Relaxed structures from a DFT study of these cases:
- the reaction O-H* + Ru(tmm)(CO)3 → O-Ru(CO)3(tmm·H)* (Ru(tmm)(CO)3 = tricarbonyl(trimethylenemethane)ruthenium) at a full inhibitor layer of 3-hexyne (bound by hexyne + H* → C6H11*; 2.5 per nm²), less one molecule per cell, on amorphous HfO2 with 6.7 OH per nm²
- tricarbonyl(trimethylenemethane)ruthenium adsorbed on a full inhibitor layer of 3-hexyne (bound by hexyne + H* → C6H11*; 2.5 per nm²), less one molecule per cell, on amorphous HfO2 with 6.7 OH per nm²
- the reaction Ru(tmm)(CO)3 → Ru(tmm)(CO)2* + CO (Ru(tmm)(CO)3 = tricarbonyl(trimethylenemethane)ruthenium) at a full inhibitor layer of 3-hexyne (bound by hexyne + H* → C6H11*; 2.5 per nm²), less one molecule per cell, on amorphous HfO2 with 6.7 OH per nm²
- the reaction Ru(tmm)(CO)3 → Ru(tmm)(CO)2* + CO (Ru(tmm)(CO)3 = tricarbonyl(trimethylenemethane)ruthenium) at a full inhibitor layer of 3-hexyne (bound by hexyne + H* → C6H11*; 2.5 per nm²) on amorphous HfO2 with 6.7 OH per nm²
- the reaction O-H* + Ru(tmm)(CO)3 → O-Ru(CO)3(tmm·H)* (Ru(tmm)(CO)3 = tricarbonyl(trimethylenemethane)ruthenium) at a full inhibitor layer of 3-hexyne (bound by hexyne + H* → C6H11*; 2.5 per nm²) on amorphous HfO2 with 6.7 OH per nm²
- tricarbonyl(trimethylenemethane)ruthenium adsorbed on a full inhibitor layer of 3-hexyne (bound by hexyne + H* → C6H11*; 2.5 per nm²) on amorphous HfO2 with 6.7 OH per nm²

They can include metastable forms and reference structures, such as a clean host or a free molecule. Learned potentials proposed many of the starting structures, and made any amorphous part.

A slab (C25H50Hf28O66Ru), relaxed in r2SCAN+rVV10 with the first 49 atoms held:
170
Lattice="11.0452 0 0 -0.3012 10.8186 0 0 0 32.5" pbc="T T F"
H 3.936 6.808 6
O 4.147 7.473 6.655
H 0.503 1.544 7.021
H 2.618 3.776 7.005
O 1.034 0.885 7.479
O 1.971 3.436 7.627
H 6.892 8.544 7.691
O 1.544 9.102 7.869
O 9.528 8.735 8.066
Hf 3.057 7.979 8.209
H 4.377 10.627 8.22
O 2.018 6.307 8.3
O 4.565 9.685 8.312
O 6.901 8.257 8.61
Hf -0.088 9.996 8.559
O 10.165 4.413 8.75
Hf 2.333 1.742 8.914
O 4.261 1.958 8.916
Hf 1.026 4.792 8.981
H 6.879 6.044 8.958
O 9.872 0.572 9.287
O 6.962 5.309 9.578
O 7.571 2.533 9.751
Hf 8.725 8.243 9.782
O 1.72 0.124 9.932
Hf 5.617 9.168 10.042
O 1.548 3.061 10.13
Hf 8.717 4.309 10.109
O 3.958 7.954 10.117
Hf 5.618 2.347 10.356
O 9.403 6.454 10.389
O 10.53 9.066 10.431
O 5.564 0.263 10.567
Hf 8.797 1.012 10.78
O 7.66 9.826 10.836
O 0.983 5.385 10.872
O 5.046 4.194 10.951
O 6.887 7.56 10.973
O 9.74 2.813 11.216
Hf 6.206 5.764 11.69
O 1.466 8.172 11.661
Hf 0.733 10.249 11.7
Hf -0.152 6.857 11.828
Hf 0.517 3.438 11.92
O 7.726 4.499 11.956
O 4.279 2.079 12.061
O 6.846 1.814 12.203
Hf 3.387 7.977 12.179
O 5.192 9.052 12.168
O 9.962 0.172 12.265
O 0.991 1.487 12.344
O 4.176 6.12 12.346
Hf 5.174 0.302 12.633
O 10.294 5.046 12.604
O 2.788 10.179 12.554
Hf 7.389 8.7 12.748
Hf 4.035 3.963 12.804
O 9.412 8.102 12.797
O 2.075 3.955 13.145
O 6.763 6.894 13.473
O 6.707 10.467 13.486
Hf 7.491 3.149 13.585
O 5.807 4.318 13.575
O 0.451 9.911 13.736
O 0.386 6.884 13.936
Hf 10.792 1.069 13.99
O -0.066 3.164 14.215
O 8.868 1.753 14.271
O 2.993 8.103 14.256
O 4.468 0.082 14.52
Hf 10.23 5.169 14.592
O 8.278 4.724 14.83
H 5.742 4.95 14.84
Hf 10.152 8.612 14.752
O 7.943 8.777 14.849
Hf 2.265 10.082 14.757
O 6.527 1.908 14.982
O 3.895 2.864 14.986
Hf 7.908 0.171 15.142
O 1.572 1.24 15.067
Hf 1.848 3.347 15.121
O 3.163 5.218 15.089
Hf 7.437 6.69 15.387
Hf 1.902 6.822 15.417
O 9.624 10.543 15.395
O 9.471 6.852 15.636
O 0.741 5.048 15.833
O 5.814 5.393 15.775
O 0.98 8.642 15.889
Hf 4.888 1.416 15.983
O 6.577 0.141 16.733
O 3.148 10.742 16.683
Hf 4.198 4.762 16.814
H 9.026 3.051 17.002
O 6.795 7.565 17.054
O 2.45 3.461 17.193
O 3 6.508 17.217
H 7.133 4.401 17.333
H 2.866 0.099 17.432
H 1.189 1.221 17.356
H 6.181 10.203 17.356
O 5.032 2.881 17.489
H 9.237 9.374 17.619
H 3.117 6.993 18.038
C 9.095 2.856 18.079
H 5.801 3.032 18.072
H 4.864 8.837 18.138
C 6.835 8.147 18.244
C 1.415 1.66 18.326
H 8.459 1.991 18.293
H 10.13 2.593 18.304
C 2.06 2.838 18.344
C 7.28 4.521 18.403
O 5.101 5.416 18.526
H 8.642 7.115 18.595
H 9.374 4.885 18.698
C 5.779 8.841 18.731
C 9.065 9.228 18.688
H 1.202 9.758 18.739
C 8.636 4.086 18.865
H 1.025 5.262 18.945
C 8.16 8.027 18.954
C 6.269 5.094 19.1
H 8.617 10.147 19.076
H 10.039 9.093 19.159
H 4.868 0.448 19.331
H 10.91 0.726 19.444
H 6.599 0.759 19.394
H 3.272 4.188 19.443
C 0.945 0.896 19.525
C 2.331 3.646 19.574
C 1.338 10.355 19.647
C 1.191 4.637 19.826
H 2.413 10.482 19.81
C 5.777 0.256 19.909
H 8.655 3.873 19.938
H 0.263 4.105 20.042
O 2.925 7.481 19.966
H 8.011 7.911 20.03
C 5.742 9.57 20.04
H 1.097 1.467 20.443
H 2.468 2.994 20.439
H 0.939 9.777 20.485
C 6.342 5.442 20.56
H 6.135 6.516 20.64
H 6.675 9.421 20.589
H 1.417 5.293 20.669
H 4.953 9.147 20.675
H 5.652 0.721 20.89
H 7.358 5.284 20.926
C 2.947 7.657 21.097
H 4.318 4.928 21.153
H 5.464 3.592 21.295
C 5.343 4.671 21.421
H 5.48 4.908 22.478
H 0.287 6.971 22.494
O 3.029 0.197 22.778
C 2.812 9.876 22.841
H 2.023 5.255 22.884
Ru 2.917 7.97 22.978
C 4.811 7.866 23.242
C 0.733 7.564 23.283
O 5.939 7.775 23.409
H 0.168 8.428 23.609
C 2.43 5.89 23.661
C 1.611 6.923 24.214
H 3.2 5.447 24.28
C 2.279 7.802 25.122
H 1.751 8.673 25.489
H 3.04 7.395 25.776

A slab (C25H50Hf28O66Ru), relaxed in r2SCAN+rVV10 with the first 49 atoms held:
170
Lattice="11.0452 0 0 -0.3012 10.8186 0 0 0 32.5" pbc="T T F"
H 3.936 6.808 6
O 4.147 7.473 6.655
H 0.503 1.544 7.021
H 2.618 3.776 7.005
O 1.034 0.885 7.479
O 1.971 3.436 7.627
H 6.892 8.544 7.691
O 1.544 9.102 7.869
O 9.528 8.735 8.066
Hf 3.057 7.979 8.209
H 4.377 10.627 8.22
O 2.018 6.307 8.3
O 4.565 9.685 8.312
O 6.901 8.257 8.61
Hf -0.088 9.996 8.559
O 10.165 4.413 8.75
Hf 2.333 1.742 8.914
O 4.261 1.958 8.916
Hf 1.026 4.792 8.981
H 6.879 6.044 8.958
O 9.872 0.572 9.287
O 6.962 5.309 9.578
O 7.571 2.533 9.751
Hf 8.725 8.243 9.782
O 1.72 0.124 9.932
Hf 5.617 9.168 10.042
O 1.548 3.061 10.13
Hf 8.717 4.309 10.109
O 3.958 7.954 10.117
Hf 5.618 2.347 10.356
O 9.403 6.454 10.389
O 10.53 9.066 10.431
O 5.564 0.263 10.567
Hf 8.797 1.012 10.78
O 7.66 9.826 10.836
O 0.983 5.385 10.872
O 5.046 4.194 10.951
O 6.887 7.56 10.973
O 9.74 2.813 11.216
Hf 6.206 5.764 11.69
O 1.466 8.172 11.661
Hf 0.733 10.249 11.7
Hf -0.152 6.857 11.828
Hf 0.517 3.438 11.92
O 7.726 4.499 11.956
O 4.279 2.079 12.061
O 6.846 1.814 12.203
Hf 3.387 7.977 12.179
O 5.192 9.052 12.168
O 9.958 0.174 12.266
O 0.988 1.489 12.336
O 4.181 6.125 12.351
Hf 5.182 0.305 12.637
O 10.289 5.048 12.605
O 2.783 10.183 12.56
Hf 7.393 8.7 12.745
Hf 4.041 3.952 12.813
O 9.414 8.104 12.796
O 2.074 3.988 13.139
O 6.772 6.894 13.478
O 6.719 10.469 13.477
Hf 7.488 3.156 13.586
O 5.809 4.333 13.592
O 0.444 9.911 13.733
O 0.388 6.881 13.937
Hf 10.783 1.069 13.984
O -0.064 3.164 14.2
O 8.863 1.759 14.288
O 2.988 8.094 14.26
O 4.49 0.031 14.529
Hf 10.228 5.168 14.593
O 8.275 4.726 14.84
Hf 10.148 8.62 14.753
O 7.942 8.782 14.845
Hf 2.259 10.085 14.752
O 3.882 2.833 14.886
H 5.737 4.968 14.878
O 1.569 1.242 15.034
O 6.513 1.895 14.95
Hf 7.898 0.17 15.145
Hf 1.851 3.349 15.099
O 3.162 5.21 15.133
Hf 7.442 6.706 15.394
Hf 1.887 6.825 15.42
O 9.619 10.547 15.401
O 9.476 6.856 15.628
O 0.742 5.034 15.832
O 5.808 5.418 15.81
Hf 4.865 1.432 15.944
O 0.979 8.646 15.886
O 6.547 0.154 16.732
O 3.085 10.816 16.674
Hf 4.191 4.789 16.855
H 0.818 1.431 17.145
O 6.859 7.605 17.061
O 2.516 3.397 17.176
O 2.971 6.527 17.244
H 2.737 0.276 17.337
H 9.136 3.291 17.273
H 6.073 10.198 17.312
O 5.118 2.92 17.42
H 7.142 4.571 17.469
H 4.6 8.635 17.609
H 9.229 8.807 17.797
H 5.902 3.062 17.981
H 3.14 7.059 18.027
C 1.188 1.686 18.135
C 6.535 8.164 18.219
C 2.093 2.669 18.256
C 9.18 3.159 18.361
C 5.307 8.692 18.434
C 7.241 4.693 18.545
H 0.952 9.759 18.498
H 8.357 10.179 18.506
H 8.601 2.263 18.605
H 10.22 2.988 18.63
O 4.992 5.405 18.62
C 8.763 9.184 18.71
H 9.288 5.233 18.876
H 4.63 0.462 19.027
H 10.62 0.707 19.09
C 8.608 4.387 19.066
C 6.17 5.167 19.22
C 7.668 8.237 19.2
C 0.638 0.88 19.271
H 2.023 5.173 19.33
O 0.33 7.12 19.26
H 8.085 7.232 19.322
H 3.728 3.323 19.429
C 1.036 10.348 19.416
H 9.548 9.289 19.459
C 2.663 3.119 19.562
H 2.098 10.491 19.634
H 6.234 0.317 19.744
C 4.809 9.274 19.727
C 4.896 10.8 19.828
H 3.76 8.976 19.855
H 8.605 4.226 20.147
C 1.949 4.37 20.063
H 0.697 1.432 20.213
H 0.887 4.167 20.228
H 7.304 8.567 20.173
H 0.6 9.768 20.23
H 2.587 2.314 20.295
C 0.234 7.155 20.398
H 5.345 8.836 20.575
C 6.186 5.477 20.692
H 4.8 0.341 20.781
H 5.608 6.396 20.834
H 2.378 4.723 21
H 7.208 5.688 21.015
H 4.565 4.155 21.278
H 6.169 3.434 21.426
C 5.6 4.358 21.553
H 2.122 9.181 21.924
H 2.913 6.868 22.01
Ru 0.089 7.205 22.311
C 9.484 8.163 22.394
C 10.402 5.449 22.48
O 8.516 8.765 22.498
O 9.991 4.389 22.612
H 5.621 4.627 22.612
C 1.435 8.957 22.731
C 2.215 6.683 22.819
H 0.925 9.804 23.173
H 2.322 5.736 23.334
C 1.674 7.798 23.53
C 0.643 7.479 24.467
H 0.709 6.551 25.021
H 0.115 8.289 24.955

A slab (C25H50Hf28O66Ru), relaxed in r2SCAN+rVV10 with the first 49 atoms held:
170
Lattice="11.0452 0 0 -0.3012 10.8186 0 0 0 32.5" pbc="T T F"
H 3.936 6.808 6
O 4.147 7.473 6.655
H 0.503 1.544 7.021
H 2.618 3.776 7.005
O 1.034 0.885 7.479
O 1.971 3.436 7.627
H 6.892 8.544 7.691
O 1.544 9.102 7.869
O 9.528 8.735 8.066
Hf 3.057 7.979 8.209
H 4.377 10.627 8.22
O 2.018 6.307 8.3
O 4.565 9.685 8.312
O 6.901 8.257 8.61
Hf -0.088 9.996 8.559
O 10.165 4.413 8.75
Hf 2.333 1.742 8.914
O 4.261 1.958 8.916
Hf 1.026 4.792 8.981
H 6.879 6.044 8.958
O 9.872 0.572 9.287
O 6.962 5.309 9.578
O 7.571 2.533 9.751
Hf 8.725 8.243 9.782
O 1.72 0.124 9.932
Hf 5.617 9.168 10.042
O 1.548 3.061 10.13
Hf 8.717 4.309 10.109
O 3.958 7.954 10.117
Hf 5.618 2.347 10.356
O 9.403 6.454 10.389
O 10.53 9.066 10.431
O 5.564 0.263 10.567
Hf 8.797 1.012 10.78
O 7.66 9.826 10.836
O 0.983 5.385 10.872
O 5.046 4.194 10.951
O 6.887 7.56 10.973
O 9.74 2.813 11.216
Hf 6.206 5.764 11.69
O 1.466 8.172 11.661
Hf 0.733 10.249 11.7
Hf -0.152 6.857 11.828
Hf 0.517 3.438 11.92
O 7.726 4.499 11.956
O 4.279 2.079 12.061
O 6.846 1.814 12.203
Hf 3.387 7.977 12.179
O 5.192 9.052 12.168
O 9.958 0.171 12.265
O 0.986 1.486 12.334
O 4.179 6.122 12.347
Hf 5.168 0.301 12.639
O 10.287 5.044 12.595
O 2.788 10.187 12.558
Hf 4.043 3.963 12.811
O 9.407 8.104 12.8
Hf 7.384 8.694 12.752
O 2.079 3.972 13.138
O 6.765 6.887 13.475
O 6.708 10.464 13.486
Hf 7.487 3.146 13.587
O 5.81 4.32 13.594
O 0.445 9.909 13.732
O 0.395 6.879 13.919
Hf 10.782 1.064 13.98
O -0.064 3.158 14.196
O 8.862 1.748 14.283
O 2.997 8.108 14.251
O 4.476 0.058 14.54
Hf 10.238 5.161 14.579
O 8.289 4.712 14.835
Hf 10.15 8.614 14.75
Hf 2.257 10.089 14.759
H 5.756 4.934 14.896
O 7.926 8.767 14.867
O 1.574 1.235 15.028
O 6.519 1.899 14.982
O 3.89 2.848 14.959
Hf 7.896 0.165 15.147
Hf 1.852 3.346 15.101
O 3.186 5.221 15.094
Hf 7.46 6.666 15.389
Hf 1.906 6.821 15.396
O 9.617 10.538 15.401
O 9.491 6.844 15.608
O 0.751 5.043 15.813
O 5.84 5.372 15.828
O 0.976 8.637 15.88
Hf 4.873 1.422 15.984
O 3.082 10.802 16.693
O 6.565 0.14 16.75
Hf 4.187 4.778 16.842
H 0.923 1.417 17.109
O 2.451 3.469 17.164
O 2.986 6.533 17.205
O 6.992 7.442 17.153
H 2.759 0.191 17.401
H 6.174 10.188 17.356
O 5.017 2.89 17.495
H 7.167 4.275 17.741
H 9.017 9.004 17.654
H 3.051 7.018 18.032
C 1.012 1.856 18.1
H 5.729 3.03 18.148
C 1.808 2.928 18.244
C 7.1 8.275 18.183
H 9.278 6.593 18.339
H 5.047 8.385 18.399
H 0.354 9.974 18.384
O 5.006 5.446 18.581
C 8.519 8.616 18.552
H 1.135 5.487 18.713
C 7.135 4.435 18.817
C 5.991 8.751 18.796
H 10.238 1.124 18.927
H 9.165 3.822 18.925
C 9.299 7.406 19.066
H 5.592 0.685 19.179
C 0.261 1.145 19.178
H 10.345 7.67 19.244
C 6.066 5.099 19.322
H 8.54 9.421 19.289
C 0.453 10.522 19.327
H 7.786 1.811 19.494
C 2.048 3.682 19.512
H 3.09 4.013 19.512
C 8.309 3.919 19.601
C 1.116 4.893 19.628
H 3.954 10.427 19.56
H 1.509 10.513 19.607
H 0.087 4.572 19.796
O 2.835 7.923 19.802
C 4.934 10.769 19.903
H 8.866 7.036 19.999
C 5.908 9.596 20.031
H 0.341 1.669 20.134
H -0.103 9.977 20.095
C 8.034 2.56 20.253
H 6.893 9.971 20.323
H 1.928 3.026 20.376
H 8.619 4.631 20.373
H 1.415 5.537 20.458
H 5.978 6.651 20.73
H 8.899 2.197 20.814
C 5.974 5.554 20.753
H 5.102 0.464 20.859
H 7.183 2.627 20.935
C 2.649 8.186 20.901
H 5.574 8.968 20.87
H 3.823 5.444 20.99
H 6.865 5.243 21.3
H 4.669 3.985 21.511
C 4.722 5.076 21.484
H -0.174 7.439 21.817
O 2.252 0.818 22.286
C 2.089 10.51 22.428
H 4.714 5.443 22.513
C 0.082 8.108 22.63
H 1.529 5.86 22.667
Ru 2.262 8.624 22.712
H 10.471 8.958 22.772
C 4.069 8.639 23.345
C 1.75 6.571 23.453
O 5.139 8.613 23.75
C 0.791 7.587 23.757
H 2.405 6.219 24.241
C 1.231 8.566 24.703
H 0.603 9.427 24.892
H 1.869 8.252 25.519

A slab (C18H44Hf28O63), relaxed in r2SCAN+rVV10 with the first 49 atoms held:
153
Lattice="11.0452 0 0 -0.3012 10.8186 0 0 0 30" pbc="T T F"
H 3.936 6.808 6
O 4.147 7.473 6.655
H 0.503 1.544 7.021
H 2.618 3.776 7.005
O 1.034 0.885 7.479
O 1.971 3.436 7.627
H 6.892 8.544 7.691
O 1.544 9.102 7.87
O 9.528 8.735 8.066
Hf 3.057 7.979 8.209
H 4.377 10.627 8.22
O 2.018 6.307 8.3
O 4.565 9.685 8.312
O 6.901 8.257 8.61
Hf -0.088 9.996 8.559
O 10.165 4.413 8.75
Hf 2.333 1.742 8.914
O 4.261 1.958 8.916
Hf 1.026 4.792 8.981
H 6.879 6.044 8.958
O 9.872 0.572 9.287
O 6.962 5.309 9.578
O 7.571 2.533 9.751
Hf 8.725 8.243 9.782
O 1.72 0.124 9.932
Hf 5.617 9.168 10.042
O 1.548 3.061 10.13
Hf 8.717 4.309 10.109
O 3.958 7.954 10.117
Hf 5.618 2.347 10.356
O 9.403 6.454 10.389
O 10.53 9.066 10.431
O 5.564 0.263 10.567
Hf 8.797 1.012 10.78
O 7.66 9.826 10.836
O 0.983 5.385 10.872
O 5.046 4.194 10.951
O 6.887 7.56 10.973
O 9.74 2.813 11.216
Hf 6.206 5.764 11.69
O 1.466 8.172 11.661
Hf 0.733 10.249 11.7
Hf -0.152 6.857 11.828
Hf 0.517 3.438 11.92
O 7.726 4.499 11.956
O 4.279 2.079 12.061
O 6.846 1.814 12.203
Hf 3.387 7.977 12.179
O 5.192 9.052 12.168
O 9.958 0.172 12.265
O 0.986 1.487 12.334
O 4.177 6.122 12.347
Hf 5.168 0.301 12.638
O 10.289 5.045 12.596
O 2.787 10.187 12.556
Hf 4.042 3.963 12.807
O 9.407 8.105 12.8
Hf 7.384 8.695 12.752
O 2.079 3.973 13.141
O 6.764 6.887 13.475
O 6.706 10.465 13.486
Hf 7.487 3.146 13.588
O 5.809 4.319 13.587
O 0.445 9.91 13.732
O 0.395 6.88 13.923
Hf 10.783 1.066 13.981
O -0.064 3.159 14.198
O 8.861 1.747 14.281
O 2.994 8.108 14.253
O 4.473 0.062 14.537
Hf 10.236 5.161 14.581
O 8.288 4.709 14.834
Hf 10.148 8.614 14.751
Hf 2.255 10.09 14.759
H 5.753 4.934 14.887
O 7.927 8.769 14.864
O 1.576 1.238 15.028
O 6.518 1.9 14.983
O 3.892 2.856 14.967
Hf 7.896 0.166 15.147
Hf 1.851 3.349 15.106
O 3.179 5.226 15.104
Hf 7.456 6.666 15.388
Hf 1.901 6.824 15.401
O 9.617 10.539 15.401
O 9.487 6.844 15.607
O 0.748 5.045 15.818
O 5.837 5.37 15.819
O 0.975 8.64 15.883
Hf 4.873 1.421 15.985
O 6.561 0.138 16.748
O 3.083 10.799 16.693
Hf 4.192 4.77 16.841
H 0.935 1.408 17.124
O 6.968 7.451 17.14
O 2.453 3.467 17.168
O 2.992 6.534 17.217
H 2.765 0.189 17.404
H 6.166 10.187 17.353
O 5.016 2.883 17.499
H 8.994 9.011 17.635
H 7.179 4.262 17.669
H 3.098 7.032 18.032
C 1.026 1.85 18.115
H 5.741 3.024 18.139
C 7.08 8.28 18.174
C 1.817 2.926 18.252
H 9.257 6.601 18.323
H 5.029 8.369 18.415
C 8.5 8.623 18.536
H 0.381 9.975 18.451
O 5.039 5.449 18.559
C 7.165 4.418 18.745
H 1.175 5.496 18.726
H 9.185 3.761 18.825
C 5.975 8.746 18.801
H 10.24 1.138 18.914
C 9.279 7.413 19.05
H 5.498 0.651 19.154
C 0.256 1.157 19.192
H 10.323 7.675 19.232
C 6.112 5.086 19.275
H 8.523 9.429 19.272
H 7.779 1.779 19.412
C 0.431 10.535 19.391
C 2.067 3.681 19.517
C 8.34 3.878 19.512
H 3.115 3.997 19.516
C 1.154 4.905 19.643
H 3.906 10.354 19.588
H 1.466 10.518 19.741
H 0.121 4.597 19.812
C 4.88 10.739 19.9
H 8.846 7.044 19.983
C 5.896 9.601 20.028
H 0.312 1.705 20.136
H -0.182 10.009 20.128
C 8.037 2.527 20.168
H 8.675 4.583 20.278
H 6.875 10.013 20.288
H 1.942 3.027 20.382
H 1.46 5.541 20.476
H 8.891 2.15 20.737
C 6.052 5.528 20.711
H 6.086 6.624 20.7
H 5.051 0.446 20.849
H 7.184 2.613 20.846
H 5.6 8.977 20.884
H 3.903 5.475 20.974
H 6.942 5.186 21.241
H 4.716 3.986 21.463
C 4.797 5.076 21.452
H 4.813 5.425 22.486

A slab (C18H44Hf28O63), relaxed in r2SCAN+rVV10 with the first 49 atoms held:
153
Lattice="11.0452 0 0 -0.3012 10.8186 0 0 0 30" pbc="T T F"
H 3.936 6.808 6
O 4.147 7.473 6.655
H 0.503 1.544 7.021
H 2.618 3.776 7.005
O 1.034 0.885 7.479
O 1.971 3.436 7.627
H 6.892 8.544 7.691
O 1.544 9.102 7.87
O 9.528 8.735 8.066
Hf 3.057 7.979 8.209
H 4.377 10.627 8.22
O 2.018 6.307 8.3
O 4.565 9.685 8.312
O 6.901 8.257 8.61
Hf -0.088 9.996 8.559
O 10.165 4.413 8.75
Hf 2.333 1.742 8.914
O 4.261 1.958 8.916
Hf 1.026 4.792 8.981
H 6.879 6.044 8.958
O 9.872 0.572 9.287
O 6.962 5.309 9.578
O 7.571 2.533 9.751
Hf 8.725 8.243 9.782
O 1.72 0.124 9.932
Hf 5.617 9.168 10.042
O 1.548 3.061 10.13
Hf 8.717 4.309 10.109
O 3.958 7.954 10.117
Hf 5.618 2.347 10.356
O 9.403 6.454 10.389
O 10.53 9.066 10.431
O 5.564 0.263 10.567
Hf 8.797 1.012 10.78
O 7.66 9.826 10.836
O 0.983 5.385 10.872
O 5.046 4.194 10.951
O 6.887 7.56 10.973
O 9.74 2.813 11.216
Hf 6.206 5.764 11.69
O 1.466 8.172 11.661
Hf 0.733 10.249 11.7
Hf -0.152 6.857 11.828
Hf 0.517 3.438 11.92
O 7.726 4.499 11.956
O 4.279 2.079 12.061
O 6.846 1.814 12.203
Hf 3.387 7.977 12.179
O 5.192 9.052 12.168
O 9.962 0.173 12.264
O 0.991 1.488 12.343
O 4.177 6.122 12.351
Hf 5.177 0.303 12.634
O 10.293 5.046 12.607
O 2.786 10.179 12.556
Hf 7.39 8.702 12.747
Hf 4.034 3.96 12.805
O 9.414 8.102 12.795
O 2.073 3.959 13.145
O 6.768 6.896 13.476
O 6.709 10.468 13.486
Hf 7.491 3.151 13.586
O 5.807 4.323 13.574
O 0.45 9.912 13.735
O 0.389 6.884 13.938
Hf 10.791 1.07 13.99
O -0.067 3.165 14.218
O 8.865 1.752 14.272
O 2.992 8.1 14.258
O 4.472 0.071 14.52
Hf 10.227 5.17 14.594
O 8.275 4.724 14.832
H 5.737 4.967 14.834
Hf 10.151 8.615 14.75
O 7.947 8.783 14.843
Hf 2.263 10.082 14.754
O 6.525 1.906 14.977
O 3.895 2.866 14.973
Hf 7.907 0.17 15.145
O 1.573 1.242 15.059
Hf 1.845 3.35 15.122
O 3.155 5.214 15.101
Hf 7.434 6.7 15.393
Hf 1.898 6.825 15.421
O 9.625 10.546 15.396
O 9.47 6.854 15.63
O 0.738 5.051 15.839
O 5.804 5.409 15.769
O 0.981 8.644 15.89
Hf 4.883 1.416 15.973
O 6.564 0.139 16.733
O 3.132 10.756 16.678
Hf 4.202 4.752 16.815
H 9 3.005 16.944
O 6.806 7.605 17.041
O 2.456 3.44 17.192
O 3.013 6.513 17.23
H 1.133 1.24 17.32
H 7.148 4.423 17.27
H 6.122 10.194 17.335
H 2.834 0.137 17.409
O 5.054 2.879 17.475
H 9.176 8.941 17.536
H 4.682 8.732 17.846
C 9.117 2.867 18.025
H 5.834 3.03 18.042
H 3.216 7.038 18.009
H 10.16 2.616 18.221
C 6.645 8.16 18.237
C 1.372 1.652 18.3
H 8.488 2.018 18.315
C 2.055 2.807 18.339
C 7.317 4.546 18.336
H 9.418 4.929 18.519
O 5.12 5.391 18.521
C 5.481 8.754 18.587
C 8.926 9.133 18.581
H 1.042 9.738 18.614
H 8.553 10.159 18.652
C 8.692 4.139 18.764
H 1.292 5.316 18.847
H 8.3 7.12 19.024
H 4.678 0.458 19.117
C 6.309 5.085 19.063
C 7.887 8.131 19.083
H 9.849 9.063 19.156
H 10.835 0.744 19.394
C 0.876 0.866 19.475
H 3.402 3.978 19.464
C 1.212 10.292 19.543
H 6.377 0.532 19.58
C 2.386 3.587 19.57
H 2.291 10.37 19.7
H 8.758 3.984 19.844
C 1.405 4.747 19.771
C 5.406 0.112 19.856
C 5.165 9.399 19.903
H 0.42 4.371 20.055
H 7.655 8.332 20.129
H 4.195 9.025 20.256
H 1.054 1.399 20.411
H 2.394 2.938 20.447
H 0.797 9.702 20.363
C 6.403 5.386 20.532
H 1.753 5.427 20.553
H 6.037 6.408 20.675
H 5.89 9.099 20.663
H 5.116 0.528 20.825
H 7.448 5.37 20.846
H 5.877 3.391 21.212
H 4.519 4.518 21.174
C 5.582 4.427 21.395
H 5.724 4.638 22.456
